Relaxed structures: P63mc MgTe(10-10) on P4/nmm BaHI(001)

2 cells of MgTe(10-10) on 3 of BaHI(001), with [1-210] along [100]; the film is strained by +3.5% and −4.9% in the plane and +0.3% along its normal. The learned potential PET-MAD placed the film on the substrate, for up to three pairs of terminations. DFT then relaxed up to 6 Å on each side of the interface, with the rest of the substrate held and the rest of the film rigid, and the same atoms of each slab alone.

The interface (18 Ba, 18 H, 18 I, 20 Mg and 20 Te atoms), relaxed in r2SCAN+rVV10:
94
Lattice="4.7147 0 0 0 14.144 0 0 0 56" pbc="T T F"
I 2.357 0 7.604
I 2.357 4.715 7.604
I 2.357 9.429 7.604
Ba 0 2.358 9.015
Ba 0 7.073 9.015
Ba 0 11.787 9.015
H 0 -0.001 10.314
H 2.351 2.355 10.315
H 0 4.714 10.314
H 2.351 7.069 10.315
H 0 9.429 10.314
H 2.351 11.784 10.315
Ba 2.353 0.002 11.639
Ba 2.353 4.716 11.639
Ba 2.353 9.431 11.639
I 0 2.357 12.908
I 0 7.072 12.908
I 0 11.787 12.908
I 2.357 0 15.351
I 2.357 4.715 15.351
I 2.357 9.429 15.351
Ba 0 2.357 16.647
Ba 0 7.072 16.647
Ba 0 11.787 16.647
H 0 0 17.979
H 2.357 2.357 17.979
H 0 4.715 17.979
H 2.357 7.072 17.979
H 0 9.429 17.979
H 2.357 11.787 17.979
Ba 2.357 0 19.311
Ba 2.357 4.715 19.311
Ba 2.357 9.429 19.311
I 0 2.357 20.608
I 0 7.072 20.608
I 0 11.787 20.608
I 2.357 0 23.05
I 2.357 4.715 23.05
I 2.357 9.429 23.05
Ba 4.704 7.024 24.306
Ba 4.706 11.837 24.31
Ba 0.021 2.352 24.411
H 4.694 9.443 25.448
H 2.337 6.99 25.576
H 2.341 11.877 25.618
H 0.013 0.027 25.816
H 2.413 2.338 25.848
H 0.011 4.667 25.77
Ba 2.329 9.417 26.663
Ba 2.369 4.811 27.124
Ba 2.371 14.053 27.172
I 4.666 7.291 28.095
I 4.668 11.529 28.185
I 0.177 2.375 28.623
Te 2.133 5.684 30.878
Te 2.12 13.168 31.004
Mg 1.798 3.036 31.302
Mg 2.045 10.535 31.535
Mg 4.482 6.353 32.197
Te 4.408 9.252 32.263
Mg 4.468 13.664 32.417
Te 4.191 2.264 32.551
Te 4.419 5.857 34.997
Mg 4.409 10.003 34.999
Mg 4.404 3.109 35.147
Te 4.417 12.779 35.068
Te 2.051 2.214 36.318
Mg 2.052 6.532 36.34
Te 2.051 9.286 36.318
Mg 2.052 13.604 36.34
Mg 2.051 2.993 38.989
Te 2.052 5.746 39.013
Mg 2.051 10.065 38.989
Te 2.052 12.818 39.013
Te 4.409 2.214 40.276
Mg 4.41 6.532 40.298
Te 4.409 9.286 40.276
Mg 4.41 13.604 40.298
Mg 4.408 2.993 42.947
Mg 4.408 10.065 42.947
Te 4.409 5.746 42.97
Te 4.409 12.818 42.97
Mg 2.051 6.57 44.191
Mg 2.051 13.642 44.191
Te 2.052 2.251 44.265
Te 2.052 9.323 44.265
Te 2.054 5.772 46.874
Te 2.054 12.845 46.874
Mg 2.052 2.945 47.021
Mg 2.052 10.017 47.021
Mg 4.41 7.008 47.578
Mg 4.41 14.08 47.578
Te 4.409 2.44 48.428
Te 4.409 9.512 48.428

The strained slab of P63mc MgTe(10-10) alone (20 Mg and 20 Te atoms), relaxed in r2SCAN+rVV10:
40
Lattice="4.7147 0 0 0 14.144 0 0 0 30.72" pbc="T T F"
Te 2.053 5.968 6.573
Te 2.052 13.042 6.577
Mg 2.055 3.464 7.424
Mg 2.054 10.538 7.427
Mg 4.411 6.476 7.978
Mg 4.41 13.55 7.982
Te 4.412 2.232 8.134
Te 4.412 9.303 8.132
Te 4.411 5.788 10.74
Te 4.411 12.858 10.742
Mg 4.409 3.035 10.815
Mg 4.409 10.105 10.813
Te 2.052 2.206 12.037
Te 2.052 9.278 12.037
Mg 2.053 6.524 12.059
Mg 2.053 13.596 12.059
Mg 2.052 2.985 14.708
Te 2.053 5.739 14.731
Mg 2.052 10.057 14.708
Te 2.053 12.811 14.731
Te 4.41 2.206 15.994
Mg 4.411 6.524 16.017
Te 4.41 9.278 15.994
Mg 4.411 13.596 16.017
Mg 4.409 2.985 18.665
Te 4.41 5.739 18.689
Mg 4.409 10.057 18.665
Te 4.41 12.811 18.689
Mg 2.052 6.563 19.91
Mg 2.052 13.635 19.91
Te 2.053 2.244 19.983
Te 2.053 9.316 19.983
Te 2.055 5.765 22.593
Te 2.055 12.837 22.593
Mg 2.053 2.938 22.74
Mg 2.053 10.01 22.74
Mg 4.411 7 23.296
Mg 4.411 14.073 23.296
Te 4.41 2.433 24.147
Te 4.41 9.505 24.147
